Relaxed structures: P21/m MoTe2(001) on Fm-3m Cu(111)

3 cells of MoTe2(001) on 12 of Cu(111), with [1-10] along [10-1]; the film is strained by +4.9% and −5.0% in the plane and +0.6% along its normal. The learned potential PET-MAD placed the film on the substrate, for up to three pairs of terminations. DFT then relaxed up to 6 Å on each side of the interface, with the rest of the substrate held and the rest of the film rigid, and the same atoms of each slab alone.

The interface (72 Cu, 12 Mo and 24 Te atoms), relaxed in r2SCAN+rVV10:
108
Lattice="-7.5718 0 0 2.5239 -8.7432 0 0 0 38.4" pbc="T T F"
Cu -3.785 -8.019 7.476
Cu -1.261 -8.019 7.476
Cu 1.263 -8.019 7.476
Cu -5.047 -5.834 7.476
Cu -2.523 -5.834 7.476
Cu 0.001 -5.834 7.476
Cu -6.309 -3.648 7.476
Cu -3.785 -3.648 7.476
Cu -1.261 -3.648 7.476
Cu -5.047 -1.462 7.476
Cu -2.523 -1.462 7.476
Cu 0.001 -1.462 7.476
Cu -5.048 -7.291 9.504
Cu -2.524 -7.291 9.504
Cu 0 -7.291 9.504
Cu -3.786 -5.106 9.504
Cu -1.262 -5.106 9.504
Cu 1.262 -5.106 9.504
Cu -5.048 -2.92 9.504
Cu -2.524 -2.92 9.504
Cu 0 -2.92 9.504
Cu -6.31 -0.734 9.504
Cu -3.786 -0.734 9.504
Cu -1.262 -0.734 9.504
Cu -5.043 -8.741 11.536
Cu -2.519 -8.741 11.536
Cu 0.005 -8.741 11.536
Cu -3.781 -6.555 11.536
Cu -1.257 -6.555 11.536
Cu 1.267 -6.555 11.536
Cu -5.043 -4.369 11.536
Cu -2.519 -4.369 11.536
Cu 0.005 -4.369 11.536
Cu -6.305 -2.184 11.536
Cu -3.781 -2.184 11.536
Cu -1.257 -2.184 11.536
Cu -3.757 -8.019 13.595
Cu -1.251 -8.014 13.593
Cu 1.272 -8.01 13.569
Cu -5.034 -5.83 13.581
Cu -2.502 -5.842 13.592
Cu 0.009 -5.83 13.584
Cu -1.245 -3.654 13.578
Cu -6.299 -3.644 13.585
Cu -3.777 -3.647 13.574
Cu -5.036 -1.457 13.592
Cu -2.518 -1.455 13.562
Cu 0.023 -1.459 13.58
Cu -5.018 -7.314 15.605
Cu 0.025 -7.289 15.639
Cu -3.75 -5.123 15.61
Cu 1.28 -5.111 15.623
Cu -5.035 -2.932 15.627
Cu -2.498 -2.922 15.581
Cu 0.023 -2.93 15.636
Cu -3.768 -0.741 15.642
Cu -1.241 -0.741 15.576
Cu -2.471 -7.318 15.703
Cu -1.222 -5.118 15.668
Cu -6.276 -0.759 15.675
Cu 0.003 -8.741 17.616
Cu -3.735 -6.594 17.626
Cu 1.294 -6.559 17.627
Cu -5.014 -4.394 17.62
Cu -2.476 -4.378 17.617
Cu -3.776 -2.204 17.616
Cu -1.239 -2.191 17.604
Cu -7.55 -0.038 17.625
Cu 0.044 -4.362 17.735
Cu -6.295 -2.238 17.748
Cu -1.211 -6.547 17.802
Cu -5.03 -0.052 17.812
Te -4.808 -6.179 19.941
Te -3.11 -3.265 19.934
Te -1.423 -0.356 19.939
Te 0.587 -3.282 20.44
Te -1.106 -6.21 20.472
Te -5.296 -0.351 20.473
Mo -5.003 -7.999 21.889
Mo -3.322 -5.077 21.884
Mo -1.632 -2.171 21.88
Mo -0.485 -8.415 22.004
Mo 1.173 -5.511 21.99
Mo -4.699 -2.581 21.988
Te -2.744 -7.311 23.412
Te -1.059 -4.397 23.408
Te -6.946 -1.49 23.406
Te 0.993 -7.32 23.971
Te -4.909 -4.402 23.953
Te -3.214 -1.496 23.962
Te -1.344 -6.248 27.02
Te 0.338 -3.333 27.02
Te -5.551 -0.419 27.02
Te -5.12 -6.243 27.62
Te -3.438 -3.329 27.62
Te -1.755 -0.414 27.62
Mo -2.826 -7.337 28.975
Mo -1.143 -4.423 28.975
Mo -7.032 -1.509 28.975
Mo 0.167 -6.921 29.154
Mo -5.722 -4.006 29.154
Mo -4.04 -1.092 29.154
Te -5.108 -8.011 30.544
Te -3.426 -5.096 30.544
Te -1.743 -2.182 30.544
Te -1.317 -8.002 31.106
Te 0.365 -5.087 31.106
Te -5.524 -2.173 31.106

The strained slab of P21/m MoTe2(001) alone (12 Mo and 24 Te atoms), relaxed in r2SCAN+rVV10:
36
Lattice="-7.5718 0 0 2.5239 -8.7432 0 0 0 25.6" pbc="T T F"
Te -4.741 -6.223 7.2
Te -3.058 -3.308 7.201
Te -1.376 -0.394 7.2
Te -1 -6.244 7.747
Te 0.683 -3.329 7.747
Te -5.206 -0.415 7.747
Mo -4.962 -8.043 9.159
Mo -3.28 -5.13 9.159
Mo -1.597 -2.215 9.159
Mo -0.391 -8.446 9.321
Mo 1.292 -5.531 9.321
Mo -4.598 -2.617 9.321
Te -2.681 -7.336 10.719
Te -0.999 -4.422 10.719
Te -6.888 -1.508 10.719
Te 1.081 -7.357 11.281
Te -4.808 -4.442 11.281
Te -3.126 -1.528 11.28
Te -1.19 -6.349 14.231
Te 0.493 -3.434 14.231
Te -5.396 -0.52 14.231
Te -4.965 -6.344 14.831
Te -3.283 -3.429 14.831
Te -1.6 -0.515 14.831
Mo -2.671 -7.438 16.186
Mo -0.988 -4.524 16.186
Mo -6.877 -1.609 16.186
Mo 0.322 -7.022 16.365
Mo -5.567 -4.107 16.365
Mo -3.885 -1.193 16.365
Te -4.953 -8.111 17.755
Te -3.271 -5.197 17.755
Te -1.588 -2.283 17.755
Te -1.163 -8.103 18.317
Te 0.52 -5.188 18.317
Te -5.369 -2.274 18.317

The interface (72 Cu, 12 Mo and 24 Te atoms), relaxed in r2SCAN+rVV10:
108
Lattice="-7.5718 0 0 2.5239 -8.7432 0 0 0 38.4" pbc="T T F"
Cu -3.785 -8.019 7.467
Cu -1.261 -8.019 7.467
Cu 1.263 -8.019 7.467
Cu -5.047 -5.834 7.467
Cu -2.523 -5.834 7.467
Cu 0.001 -5.834 7.467
Cu -6.309 -3.648 7.467
Cu -3.785 -3.648 7.467
Cu -1.261 -3.648 7.467
Cu -5.047 -1.462 7.467
Cu -2.523 -1.462 7.467
Cu 0.001 -1.462 7.467
Cu -5.048 -7.291 9.494
Cu -2.524 -7.291 9.494
Cu 0 -7.291 9.494
Cu -3.786 -5.106 9.494
Cu -1.262 -5.106 9.494
Cu 1.262 -5.106 9.494
Cu -5.048 -2.92 9.494
Cu -2.524 -2.92 9.494
Cu 0 -2.92 9.494
Cu -6.31 -0.734 9.494
Cu -3.786 -0.734 9.494
Cu -1.262 -0.734 9.494
Cu -5.043 -8.741 11.527
Cu -2.519 -8.741 11.527
Cu 0.005 -8.741 11.527
Cu -3.781 -6.555 11.527
Cu -1.257 -6.555 11.527
Cu 1.267 -6.555 11.527
Cu -5.043 -4.369 11.527
Cu -2.519 -4.369 11.527
Cu 0.005 -4.369 11.527
Cu -6.305 -2.184 11.527
Cu -3.781 -2.184 11.527
Cu -1.257 -2.184 11.527
Cu -3.762 -8.028 13.583
Cu -1.252 -8.016 13.575
Cu 1.278 -8.016 13.572
Cu -5.037 -5.833 13.565
Cu -2.506 -5.84 13.568
Cu 0.013 -5.83 13.575
Cu -6.296 -3.643 13.582
Cu -3.779 -3.641 13.553
Cu -1.237 -3.645 13.57
Cu -5.035 -1.457 13.584
Cu -2.513 -1.453 13.56
Cu 0.03 -1.461 13.585
Cu -5.009 -7.31 15.602
Cu 0.022 -7.298 15.614
Cu -3.756 -5.11 15.573
Cu -1.235 -5.117 15.625
Cu 1.278 -5.119 15.617
Cu -5.027 -2.927 15.633
Cu -2.5 -2.927 15.566
Cu -1.229 -0.758 15.596
Cu -3.758 -0.733 15.631
Cu -2.48 -7.304 15.66
Cu 0.036 -2.945 15.663
Cu -6.254 -0.762 15.693
Cu -3.733 -6.567 17.608
Cu 1.301 -6.581 17.61
Cu -5.032 -4.392 17.607
Cu -2.496 -4.378 17.594
Cu -3.779 -2.186 17.607
Cu -1.237 -2.225 17.616
Cu -7.518 -0.039 17.618
Cu -2.489 -0.003 17.619
Cu -1.213 -6.548 17.727
Cu 0.02 -4.425 17.734
Cu -2.47 -8.736 17.792
Cu -6.289 -2.241 17.801
Te 1.496 -8.389 19.935
Te -4.378 -5.474 19.925
Te -2.69 -2.566 19.931
Te -0.688 -5.49 20.429
Te -2.381 -8.417 20.461
Te -6.57 -2.557 20.46
Mo -4.591 -7.283 21.88
Mo -2.903 -4.379 21.874
Mo -1.225 -1.465 21.884
Mo -0.102 -7.723 21.975
Mo -5.974 -4.791 21.971
Mo -4.282 -1.882 21.988
Te -2.32 -6.607 23.4
Te -0.635 -3.7 23.398
Te -6.529 -0.779 23.403
Te 1.374 -6.604 23.939
Te -4.504 -3.698 23.947
Te -2.82 -0.78 23.957
Te -3.898 -7.607 26.96
Te -2.215 -4.693 26.96
Te -0.533 -1.778 26.96
Te -0.099 -7.601 27.555
Te -5.988 -4.687 27.555
Te -4.305 -1.772 27.555
Mo 2.198 -8.696 28.918
Mo -3.691 -5.782 28.918
Mo -2.009 -2.867 28.918
Mo -2.38 -8.277 29.095
Mo -0.697 -5.362 29.095
Mo -6.587 -2.448 29.095
Te 1.596 -6.455 30.48
Te -4.293 -3.54 30.48
Te -2.61 -0.626 30.48
Te -2.183 -6.45 31.049
Te -0.501 -3.535 31.049
Te -6.39 -0.621 31.049

The strained slab of P21/m MoTe2(001) alone (12 Mo and 24 Te atoms), relaxed in r2SCAN+rVV10:
36
Lattice="-7.5718 0 0 2.5239 -8.7432 0 0 0 25.6" pbc="T T F"
Te 1.429 -8.345 7.211
Te -4.46 -5.431 7.211
Te -2.777 -2.516 7.211
Te -2.426 -8.36 7.746
Te -0.743 -5.446 7.745
Te -6.632 -2.531 7.746
Mo -4.685 -7.242 9.175
Mo -3.003 -4.327 9.175
Mo -1.32 -1.413 9.175
Mo -0.145 -7.674 9.309
Mo -6.035 -4.76 9.309
Mo -4.351 -1.845 9.309
Te -2.398 -6.555 10.725
Te -0.716 -3.64 10.725
Te -6.605 -0.726 10.725
Te 1.304 -6.563 11.276
Te -4.586 -3.649 11.275
Te -2.903 -0.734 11.275
Te -3.95 -7.58 14.23
Te -2.267 -4.665 14.23
Te -0.585 -1.751 14.23
Te -0.151 -7.573 14.825
Te -6.04 -4.659 14.825
Te -4.357 -1.744 14.825
Mo 2.146 -8.668 16.187
Mo -3.743 -5.754 16.187
Mo -2.06 -2.84 16.187
Mo -2.432 -8.249 16.364
Mo -0.749 -5.334 16.364
Mo -6.639 -2.42 16.364
Te 1.544 -6.427 17.75
Te -4.345 -3.513 17.75
Te -2.662 -0.598 17.75
Te -2.235 -6.422 18.319
Te -0.553 -3.507 18.319
Te -6.442 -0.593 18.319
